Relaxed structures from a DFT study of a Si dangling bond (backed by two Si and one O) near the interface of Al2O3 on Si(001)

They can include metastable forms and reference structures, such as a clean host or a free molecule. Learned potentials proposed many of the starting structures, and made any amorphous part.

A reaction's end (Al54FH5O93Si104), relaxed in r2SCAN:
257
Lattice="10.8885 0 0 0 10.8885 0 0.0498 0.3116 31.9149" pbc="T T T"
O 4.06 7.1 0.087
Si 0.254 5.298 0.504
Si 5.125 5.924 0.52
Si 6.017 10.433 0.491
Si 8.377 2.573 0.551
Si 7.754 8.772 0.623
Si 10.703 0.424 0.687
Si 2.584 3.206 0.662
Si 3.061 8.259 0.687
Si 6.878 1.338 1.841
Si 1.4 6.969 1.781
Si 6.829 6.978 1.818
Si 1.454 1.56 1.924
Si 9.591 4.163 1.857
Si 9.504 9.693 1.886
Si 4.12 4.35 1.967
Si 4.324 9.681 1.984
Si 5.534 2.852 3.137
Si 8.236 5.599 3.138
Si 2.865 0.172 3.21
Si 0.06 8.319 3.158
Si 8.224 0.143 3.344
Si 0.037 2.862 3.302
Si 2.727 5.673 3.292
Si 5.565 8.275 3.353
Si 6.886 4.229 4.519
Si 9.584 6.965 4.544
Si 1.444 9.689 4.526
Si 4.178 1.551 4.581
Si 1.407 4.26 4.624
Si 9.594 1.511 4.664
Si 4.131 6.97 4.654
Si 6.899 9.649 4.694
Si 0.104 0.141 5.942
Si 2.799 2.894 5.947
Si 5.526 5.574 5.924
Si 5.515 0.175 5.971
Si 8.225 2.908 5.956
Si 0.05 5.628 5.954
Si 8.275 8.295 5.994
Si 2.779 8.359 5.957
Si 1.444 1.517 7.31
Si 6.882 1.538 7.329
Si 4.171 4.243 7.299
Si 9.59 4.262 7.319
Si 6.878 6.935 7.315
Si 1.43 6.989 7.314
Si 4.14 9.704 7.325
Si 9.64 9.684 7.315
Si 2.824 5.622 8.644
Si 2.789 0.166 8.692
Si 8.274 0.167 8.66
Si 0.072 2.885 8.661
Si 5.514 2.9 8.677
Si 8.243 5.606 8.694
Si 0.091 8.349 8.688
Si 5.518 8.325 8.659
Si 4.162 1.529 10.023
Si 6.881 4.246 10.046
Si 1.462 4.257 9.986
Si 4.17 6.968 10.046
Si 9.607 7.001 10.024
Si 6.907 9.685 10.002
Si 9.608 1.528 10.057
Si 1.429 9.702 10.074
Si 5.566 0.183 11.34
Si 0.116 5.643 11.32
Si 2.796 2.889 11.361
Si 8.215 2.874 11.412
Si 5.571 5.636 11.416
Si 2.8 8.328 11.404
Si 8.247 8.342 11.405
Si 0.068 0.175 11.452
Si 9.614 4.316 12.632
Si 4.206 4.214 12.689
Si 4.225 9.709 12.669
Si 6.867 1.491 12.81
Si 1.449 1.568 12.776
Si 1.424 6.965 12.763
Si 6.935 6.993 12.824
Si 9.553 9.707 12.813
Si 2.912 0.175 14.03
Si 10.882 2.983 14.023
Si 2.869 5.566 14.007
Si 5.508 2.883 14.144
Si 8.368 5.606 14.13
Si 0.025 8.32 14.132
Si 5.543 8.414 14.108
Si 8.178 0.146 14.252
Si 1.457 4.259 15.34
Si 4.195 6.966 15.332
Si 1.502 9.716 15.298
Si 7.008 4.18 15.417
Si 9.56 1.647 15.466
Si 4.131 1.541 15.57
Si 9.609 6.99 15.636
Si 6.775 9.696 15.707
Si 0.532 0.634 16.363
Si 5.824 5.806 16.541
Si 2.166 2.366 16.561
Si 2.713 8.237 16.623
Si 0.54 5.912 16.713
Si 8.058 2.7 17.002
Si 7.96 8.092 17.01
Si 5.619 0.47 17.086
O 1.511 7.186 17.098
O 6.876 6.857 17.292
O 7 1.42 17.492
H 5.205 4.9 17.523
H 0.174 0.381 17.789
O 3.52 8.98 17.804
O 2.107 2.479 18.225
O 0.473 5.155 18.17
O 8.467 3.309 18.429
F 3.775 6.513 18.406
O 8.492 8.762 18.37
O 5.238 0.423 18.742
H 4.609 5.486 19.024
Al 1.554 0.956 19.243
Al 0.899 3.725 19.257
Al 3.771 8.086 19.308
O 1.341 10.159 19.3
Al 7.027 0.892 19.417
O 8.784 0.591 19.59
O 0.291 2.123 19.722
Al 1.118 6.166 19.734
O 5.585 7.679 19.677
O 2.308 4.694 19.803
O 5.105 5.015 19.78
O 7.925 5.491 19.884
Al 8.643 9.547 19.945
O 10.661 7.317 20.045
Al 7.856 3.683 20.106
O 2.197 7.578 20.057
O 6.606 2.388 20.236
Al 6.374 6.23 20.183
Al 4.329 0.23 20.361
Al 0.852 8.861 20.369
O 6.959 10.18 20.379
O 2.824 1.13 20.497
O 10.835 4.868 20.493
O 4.203 9.411 20.567
Al 9.849 1.489 20.668
Al 3.728 4.489 20.742
Al 9.261 6.434 20.712
Al 5.896 8.873 20.936
O 10.125 9.656 20.872
O 8.145 7.96 21.061
O 9.129 3.042 21.226
O 4.116 3.053 21.643
O 5.248 0.727 21.82
O 6.131 6.469 21.901
Al 2.659 2.026 22.025
Al 5.856 2.491 22.038
O 10.621 0.905 22.115
O 6.93 4.009 22.076
O 3.401 5.551 22.146
O 1.461 3.354 22.177
Al 10.525 4.341 22.175
O 1.363 9.268 22.161
O 9.079 5.586 22.306
Al 10.605 10.004 22.564
O 6.144 9.12 22.695
Al 8.232 8.348 22.827
Al 6.67 10.9 22.844
O 7.382 1.627 22.867
Al 4.697 6.463 22.876
Al 8.335 3.088 22.996
Al 2.148 4.712 23.07
Al 7.243 5.512 23.132
O 0.695 5.639 23.086
O 10.003 8.283 23.223
O 8.315 10.129 23.242
O 3.977 7.951 23.316
O 2.077 1.092 23.39
Al 2.427 8.767 23.42
O 10.089 3.11 23.532
Al 0.282 1.658 23.705
O 5.298 2.699 23.961
Al 10.896 6.992 24.008
O 7.646 7.122 23.963
O 5.48 5.537 24.114
Al 4.981 9.199 24.262
O 10.656 10.807 24.307
O 2.952 4.019 24.439
O 7.946 4.285 24.355
O 5.775 10.826 24.471
O 1.475 7.851 24.614
O 3.235 9.871 24.597
Al 4.721 4.142 24.735
Al 9.034 10.425 24.851
Al 2.209 0.454 25.118
Al 5.104 1.402 25.092
O 10.241 6.141 25.398
O 1.008 1.972 25.462
Al 8.86 5.037 25.618
Al 7.364 7.645 25.636
O 3.479 1.577 25.745
O 5.69 8.3 25.653
O 8.518 9 25.743
Al 2.288 3.136 25.923
O 8.52 0.577 26.193
Al 1.96 8.378 26.267
O 1.475 10.171 26.427
O 4.441 4.287 26.511
O 1.835 4.912 26.528
O 7.701 6.079 26.453
O 5.877 1.996 26.579
O 9.861 4.202 26.839
O 3.45 7.412 26.779
Al 0.268 5.703 26.948
Al 3.372 5.672 27.096
Al 7.345 1.343 27.204
O 0.773 7.48 27.231
Al 5.174 8.089 27.431
Al 8.205 9.712 27.4
Al 4.7 2.819 27.689
O 7.213 8.261 27.731
Al 0.404 10.847 27.706
O 2.69 2.88 27.788
Al 9.665 2.949 28.012
O 9.935 9.698 27.957
O 7.955 2.62 28.197
O 5.618 6.496 28.246
Al 7.593 6.558 28.18
O 7.036 10.859 28.239
O 10.595 1.484 28.35
O 4.656 9.399 28.394
O 9.416 6.855 28.543
Al 10.614 8.108 28.52
O 0.513 5.187 28.707
O 4.401 1.316 28.778
O 3.294 5.253 28.882
O 1.772 10.903 28.921
Al 2.673 1.505 28.973
O 5.578 3.736 28.968
Al 1.893 4.162 28.983
Al 5.433 10.725 29.132
O 7.94 5.191 29.297
Al 4.989 5.366 29.424
Al 7.262 3.606 29.541
Al 9.793 5.377 29.628
O 9.898 3.486 29.698
O 0.54 8.541 29.925
O 1.626 2.635 29.952
Al 10.821 2.028 30.194
Al 1.385 9.911 30.373
O 5.704 10.92 30.841
O 0.376 0.387 31.036
O 5.543 5.544 31.028
O 7.533 3.143 31.163
O 10.282 6.005 31.164
H 8.228 8.717 31.152
H 3.469 2.915 31.499
O 2.646 9.614 31.464
O 9.786 1.964 31.885
O 1.532 4.58 31.898

A reaction's end (Al54FH5O93Si104), relaxed in r2SCAN:
257
Lattice="10.8885 0 0 0 10.8885 0 0.0498 0.3116 31.9149" pbc="T T T"
O 1.448 4.246 0.033
O 4.031 7.096 0.105
Si 8.368 2.58 0.546
Si 0.235 5.298 0.523
Si 5.103 5.924 0.53
Si 6.002 10.433 0.491
Si 7.732 8.766 0.635
Si 10.694 0.439 0.679
Si 2.56 3.192 0.691
Si 3.041 8.258 0.712
Si 6.861 1.342 1.837
Si 1.378 6.967 1.802
Si 6.8 6.978 1.836
Si 9.561 4.17 1.869
Si 9.488 9.699 1.88
Si 1.428 1.553 1.953
Si 4.099 4.346 1.98
Si 4.309 9.685 1.996
Si 5.51 2.845 3.147
Si 2.837 0.161 3.229
Si 8.2 5.595 3.158
Si 0.029 8.318 3.169
Si 8.2 0.142 3.343
Si 10.891 2.861 3.316
Si 2.702 5.667 3.306
Si 5.538 8.275 3.368
Si 6.849 4.224 4.54
Si 1.411 9.681 4.546
Si 4.149 1.546 4.594
Si 1.375 4.255 4.637
Si 9.551 6.964 4.558
Si 9.559 1.508 4.676
Si 4.099 6.968 4.666
Si 6.875 9.65 4.703
Si 5.483 5.571 5.942
Si 0.064 0.134 5.957
Si 5.483 0.167 5.985
Si 2.763 2.884 5.961
Si 8.187 2.898 5.974
Si 0.014 5.62 5.968
Si 2.742 8.346 5.975
Si 8.239 8.291 6.009
Si 1.403 1.509 7.326
Si 6.842 1.53 7.348
Si 4.122 4.24 7.317
Si 9.551 4.254 7.336
Si 6.837 6.932 7.33
Si 1.391 6.976 7.334
Si 4.105 9.693 7.339
Si 9.6 9.678 7.335
Si 2.746 0.152 8.702
Si 8.228 0.155 8.684
Si 0.024 2.87 8.682
Si 5.47 2.899 8.686
Si 2.766 5.601 8.677
Si 8.198 5.599 8.706
Si 0.049 8.335 8.704
Si 5.475 8.315 8.682
Si 4.109 1.531 10.021
Si 1.388 4.242 10.028
Si 9.556 6.993 10.04
Si 6.857 9.679 10.033
Si 9.561 1.514 10.085
Si 6.84 4.237 10.062
Si 4.126 6.947 10.061
Si 1.387 9.686 10.086
Si 5.512 0.204 11.346
Si 2.733 2.859 11.38
Si 8.165 2.866 11.439
Si 0.02 5.623 11.366
Si 5.526 5.617 11.437
Si 2.75 8.3 11.412
Si 8.206 8.331 11.43
Si 0.02 0.146 11.471
Si 4.168 9.716 12.642
Si 4.151 4.182 12.691
Si 9.515 4.304 12.717
Si 1.389 1.532 12.804
Si 6.814 1.497 12.836
Si 1.358 6.942 12.771
Si 6.898 6.975 12.844
Si 9.513 9.688 12.852
Si 2.802 5.529 13.988
Si 2.836 10.995 14.05
Si 10.831 2.957 14.058
Si 5.535 8.469 14.053
Si 5.426 2.863 14.178
Si 10.862 8.276 14.173
Si 8.142 0.162 14.27
Si 8.241 5.575 14.25
Si 4.122 7.041 15.171
Si 1.442 4.195 15.364
Si 1.419 9.684 15.369
Si 9.48 1.677 15.522
Si 4.083 1.45 15.56
Si 6.784 4.195 15.576
Si 9.591 6.934 15.7
Si 6.765 9.688 15.705
Si 0.432 0.608 16.416
Si 2.14 2.274 16.565
Si 5.641 5.989 16.561
Si 2.674 8.158 16.609
Si 0.532 5.807 16.765
Si 7.964 8.106 17.024
Si 5.588 0.411 17.102
Si 7.93 2.721 17.063
O 1.582 7.028 17.14
O 6.808 6.921 17.255
O 6.972 1.352 17.514
F 4.604 5.607 17.73
H 0.123 0.314 17.843
H 4.625 2.895 17.791
O 3.617 8.713 17.785
O 2.177 2.341 18.228
O 0.474 5.04 18.213
H 5.07 3.272 18.255
O 8.494 8.746 18.404
O 8.249 3.342 18.494
O 5.203 0.336 18.741
Al 1.614 0.841 19.288
Al 1.08 3.613 19.261
O 1.508 10.018 19.266
Al 7.029 0.867 19.419
Al 3.765 8.245 19.442
O 8.79 0.597 19.605
O 2.526 4.638 19.63
O 5.469 7.613 19.604
O 0.348 2.042 19.694
Al 1.191 6.033 19.766
O 5.516 4.658 19.9
O 7.953 5.618 19.866
Al 8.656 9.624 19.946
Al 6.296 6.162 20.049
O 2.277 7.46 19.992
O 10.721 7.197 20.101
Al 7.591 3.779 20.171
O 6.582 2.262 20.342
O 6.92 10.156 20.347
Al 0.88 8.772 20.351
Al 4.445 11.075 20.431
O 2.901 1.037 20.508
Al 9.83 1.597 20.635
Al 3.952 4.409 20.584
O 0.284 4.669 20.576
Al 9.153 6.622 20.716
O 4.293 9.377 20.706
O 10.191 9.618 20.802
Al 6.037 8.699 20.992
O 8.105 8.099 21.097
O 9.067 3.126 21.169
O 4.151 3.016 21.641
O 6.13 6.619 21.798
O 5.228 0.707 21.948
O 10.62 0.92 22.047
O 3.443 5.484 22.006
Al 2.824 1.893 22.061
Al 5.861 2.476 22.09
O 6.943 4.04 22.079
Al 10.452 4.42 22.149
O 1.401 9.203 22.108
O 9.105 5.682 22.247
O 1.538 3.104 22.375
Al 10.661 10.023 22.516
Al 4.677 6.458 22.765
O 6.233 9.122 22.757
O 7.38 1.651 22.925
Al 8.23 8.43 22.899
Al 6.685 10.913 22.922
Al 8.34 3.103 22.983
Al 2.198 4.632 22.969
O 0.744 5.593 23.053
Al 7.245 5.563 23.114
O 10.02 8.291 23.179
O 2.189 0.881 23.337
O 3.999 7.953 23.272
O 8.372 10.203 23.259
Al 2.445 8.76 23.411
Al 0.441 1.796 23.513
O 10.086 3.157 23.451
Al 10.925 6.977 23.947
O 5.308 2.717 23.979
O 5.509 5.56 23.999
O 7.679 7.137 23.97
O 10.772 10.807 24.247
O 7.971 4.334 24.323
Al 4.997 9.167 24.288
O 3.01 4.116 24.426
O 5.755 10.814 24.519
O 1.482 7.831 24.576
Al 4.77 4.194 24.714
O 3.218 9.749 24.73
Al 9.156 10.476 24.844
Al 2.16 0.436 25.093
Al 5.09 1.409 25.102
O 1.054 2.049 25.299
O 10.27 6.15 25.359
Al 8.888 5.057 25.601
O 3.46 1.566 25.709
Al 7.418 7.671 25.656
O 5.727 8.276 25.654
O 8.572 9.04 25.709
Al 2.328 3.155 25.854
O 8.579 0.606 26.19
Al 2.018 8.435 26.198
O 1.45 10.215 26.439
O 4.506 4.336 26.491
O 1.863 4.909 26.546
O 7.736 6.09 26.453
O 5.89 2.011 26.571
O 9.891 4.22 26.817
O 3.485 7.431 26.761
Al 0.299 5.741 26.916
Al 3.403 5.697 27.063
Al 7.373 1.367 27.179
O 0.817 7.517 27.185
Al 5.198 8.103 27.422
Al 8.244 9.747 27.371
O 2.741 2.889 27.738
Al 4.738 2.859 27.682
O 7.265 8.284 27.688
Al 0.421 10.858 27.742
Al 9.688 2.975 27.996
O 9.953 9.719 27.967
O 7.977 2.648 28.176
Al 7.628 6.585 28.177
O 7.067 10.885 28.219
O 10.629 1.516 28.337
O 5.668 6.538 28.268
O 4.694 9.423 28.377
O 9.452 6.881 28.529
Al 10.66 8.126 28.487
O 0.532 5.224 28.685
O 4.439 1.349 28.775
O 3.329 5.274 28.847
Al 1.919 4.189 28.879
O 1.807 10.935 28.934
Al 2.711 1.536 28.95
O 5.613 3.772 28.959
Al 5.464 10.751 29.117
O 7.972 5.222 29.299
Al 5.013 5.395 29.419
Al 7.295 3.633 29.529
Al 9.825 5.406 29.617
O 9.917 3.512 29.685
O 1.656 2.687 29.9
O 0.58 8.57 29.894
Al 10.859 2.071 30.181
Al 1.408 9.938 30.376
O 5.709 10.917 30.836
O 0.394 0.424 31.03
O 5.53 5.555 31.038
O 7.538 3.155 31.151
O 10.294 6.019 31.166
H 8.201 8.701 31.165
H 3.432 2.881 31.531
O 2.631 9.627 31.502
O 9.788 1.986 31.884

A reaction's end (Al54FH5O93Si104), relaxed in r2SCAN:
257
Lattice="10.8885 0 0 0 10.8885 0 0.0498 0.3116 31.9149" pbc="T T T"
O 1.465 4.259 0.006
O 4.045 7.1 0.094
Si 8.371 2.578 0.548
Si 0.243 5.3 0.512
Si 5.113 5.926 0.523
Si 6.007 10.436 0.492
Si 7.742 8.773 0.631
Si 10.698 0.433 0.683
Si 2.572 3.202 0.678
Si 3.05 8.261 0.697
Si 6.868 1.344 1.84
Si 1.388 6.971 1.791
Si 6.813 6.981 1.828
Si 1.44 1.56 1.939
Si 9.574 4.169 1.863
Si 9.495 9.7 1.885
Si 4.109 4.351 1.974
Si 4.313 9.686 1.99
Si 5.522 2.853 3.145
Si 2.85 0.171 3.222
Si 8.217 5.601 3.15
Si 0.045 8.322 3.166
Si 8.212 0.147 3.345
Si 0.018 2.865 3.31
Si 2.714 5.674 3.3
Si 5.55 8.279 3.361
Si 6.866 4.232 4.535
Si 1.427 9.689 4.54
Si 4.163 1.552 4.59
Si 1.391 4.262 4.631
Si 9.568 6.969 4.553
Si 9.576 1.515 4.673
Si 4.114 6.974 4.662
Si 6.886 9.654 4.699
Si 5.503 5.58 5.939
Si 0.083 0.143 5.955
Si 5.5 0.175 5.981
Si 2.781 2.894 5.956
Si 8.206 2.908 5.97
Si 0.033 5.629 5.963
Si 8.257 8.299 6.003
Si 2.761 8.356 5.971
Si 1.424 1.519 7.322
Si 6.862 1.538 7.343
Si 4.144 4.247 7.314
Si 9.572 4.264 7.332
Si 6.858 6.942 7.326
Si 1.411 6.985 7.329
Si 4.124 9.704 7.336
Si 9.619 9.686 7.331
Si 2.77 0.165 8.699
Si 8.25 0.167 8.68
Si 0.049 2.884 8.678
Si 5.493 2.907 8.685
Si 2.791 5.614 8.672
Si 8.222 5.611 8.703
Si 0.071 8.346 8.7
Si 5.5 8.329 8.678
Si 4.136 1.537 10.025
Si 1.419 4.253 10.025
Si 9.581 7.004 10.039
Si 6.881 9.693 10.033
Si 9.585 1.53 10.077
Si 6.863 4.252 10.056
Si 4.152 6.962 10.056
Si 1.411 9.699 10.081
Si 5.539 0.212 11.357
Si 2.766 2.874 11.382
Si 8.191 2.883 11.43
Si 0.056 5.638 11.361
Si 5.553 5.634 11.432
Si 2.782 8.321 11.406
Si 8.229 8.342 11.429
Si 0.047 0.165 11.461
Si 4.188 4.198 12.694
Si 9.548 4.318 12.704
Si 4.198 9.72 12.659
Si 1.423 1.541 12.799
Si 6.842 1.522 12.836
Si 1.4 6.96 12.764
Si 6.921 6.987 12.846
Si 9.538 9.709 12.837
Si 10.859 2.966 14.041
Si 2.842 5.549 13.99
Si 10.903 8.307 14.147
Si 5.553 8.462 14.079
Si 2.879 11.022 14.059
Si 5.469 2.896 14.193
Si 8.276 5.587 14.235
Si 8.166 0.178 14.258
Si 4.168 7.016 15.226
Si 1.462 4.217 15.341
Si 1.456 9.702 15.362
Si 9.514 1.682 15.504
Si 4.109 1.501 15.573
Si 6.837 4.228 15.592
Si 9.619 6.978 15.655
Si 6.779 9.729 15.701
Si 0.479 0.637 16.397
Si 2.168 2.324 16.57
Si 5.71 5.995 16.639
Si 2.692 8.161 16.603
Si 0.533 5.835 16.719
Si 8.015 8.162 16.992
Si 5.607 0.471 17.104
Si 7.986 2.721 17.062
O 1.595 7.035 17.142
O 6.884 6.986 17.268
O 7.024 1.354 17.521
H 0.16 0.361 17.831
H 4.875 5.619 17.786
O 3.61 8.719 17.8
F 4.975 3.194 17.914
O 2.117 2.401 18.233
O 0.428 5.067 18.163
O 8.562 8.797 18.365
O 8.391 3.305 18.495
O 5.214 0.376 18.747
H 5.14 3.83 18.662
Al 0.965 3.649 19.245
Al 1.591 0.878 19.262
O 1.489 10.05 19.283
Al 7.028 0.874 19.414
Al 3.729 8.254 19.454
O 8.787 0.593 19.628
O 5.425 7.582 19.643
O 0.327 2.053 19.732
O 2.393 4.677 19.678
Al 1.112 6.075 19.723
O 5.265 4.72 19.793
O 7.898 5.542 19.87
Al 8.661 9.604 19.931
O 2.235 7.48 20
Al 6.243 6.105 20.065
O 10.672 7.251 20.069
Al 7.774 3.713 20.172
O 6.616 2.319 20.301
O 6.932 10.138 20.315
Al 4.403 0.229 20.412
Al 0.856 8.8 20.353
O 2.858 1.073 20.515
O 0.081 4.756 20.496
Al 3.798 4.442 20.648
Al 9.847 1.528 20.674
Al 9.162 6.532 20.705
O 4.276 9.413 20.68
O 10.171 9.638 20.826
Al 6.011 8.729 20.946
O 8.103 8.044 21.068
O 9.127 3.071 21.231
O 4.11 3.03 21.655
O 6.126 6.53 21.81
O 5.268 0.724 21.886
Al 2.689 1.988 22.029
O 10.613 0.897 22.105
Al 5.857 2.492 22.059
O 6.95 4.022 22.057
O 3.413 5.528 22.054
O 1.381 9.217 22.129
O 1.472 3.285 22.215
Al 10.519 4.35 22.154
O 9.094 5.624 22.26
Al 10.627 9.997 22.541
O 6.21 9.112 22.716
Al 4.69 6.457 22.797
O 7.391 1.643 22.913
Al 8.211 8.397 22.858
Al 6.684 10.912 22.88
Al 8.347 3.093 23.007
Al 2.174 4.689 23.011
Al 7.248 5.536 23.097
O 0.719 5.628 23.056
O 9.999 8.286 23.193
O 8.351 10.171 23.239
O 3.994 7.945 23.286
O 2.099 1.032 23.373
Al 2.442 8.756 23.41
O 10.095 3.122 23.524
Al 0.319 1.681 23.665
O 5.314 2.712 23.965
O 5.493 5.541 24.03
Al 10.906 6.985 23.968
O 7.653 7.125 23.953
O 7.955 4.316 24.329
Al 4.994 9.184 24.259
O 10.703 10.8 24.293
O 2.974 4.056 24.418
O 5.777 10.817 24.491
O 1.476 7.847 24.594
O 3.24 9.837 24.615
Al 4.74 4.168 24.713
Al 9.079 10.446 24.847
Al 2.208 0.444 25.107
Al 5.111 1.408 25.088
O 1.026 1.991 25.421
O 10.253 6.144 25.37
Al 8.871 5.047 25.602
Al 7.38 7.651 25.635
O 5.7 8.285 25.644
O 3.482 1.577 25.72
O 8.53 9.014 25.716
Al 2.306 3.144 25.889
O 8.541 0.586 26.191
Al 1.972 8.389 26.243
O 7.715 6.082 26.446
O 1.481 10.181 26.428
O 4.468 4.311 26.489
O 1.848 4.911 26.523
O 5.887 2.004 26.572
O 9.871 4.21 26.822
O 3.459 7.421 26.766
Al 0.279 5.711 26.925
Al 3.384 5.682 27.076
Al 7.357 1.352 27.195
O 0.782 7.487 27.209
Al 5.184 8.096 27.421
Al 8.218 9.726 27.379
Al 4.716 2.837 27.678
O 7.231 8.27 27.703
Al 0.416 10.853 27.71
O 2.716 2.887 27.763
O 9.945 9.706 27.942
Al 9.676 2.96 28.002
O 7.965 2.631 28.187
O 5.636 6.513 28.248
Al 7.605 6.568 28.173
O 7.049 10.867 28.229
O 10.609 1.496 28.34
O 4.672 9.409 28.382
O 9.425 6.869 28.538
Al 10.627 8.116 28.502
O 0.519 5.199 28.689
O 4.418 1.33 28.77
Al 1.904 4.173 28.939
O 3.307 5.264 28.862
O 1.787 10.919 28.921
Al 2.691 1.52 28.96
O 5.591 3.754 28.958
Al 5.445 10.735 29.125
O 7.951 5.203 29.292
Al 4.997 5.38 29.419
Al 7.274 3.617 29.533
Al 9.805 5.389 29.621
O 9.906 3.497 29.689
O 1.638 2.658 29.925
O 0.553 8.56 29.903
Al 10.836 2.046 30.187
Al 1.393 9.926 30.371
O 5.703 10.919 30.838
O 0.383 0.406 31.032
O 5.534 5.552 31.029
O 7.534 3.15 31.155
O 10.289 6.011 31.16
H 8.214 8.714 31.159
H 3.45 2.901 31.515
O 2.638 9.618 31.475
O 9.786 1.976 31.882
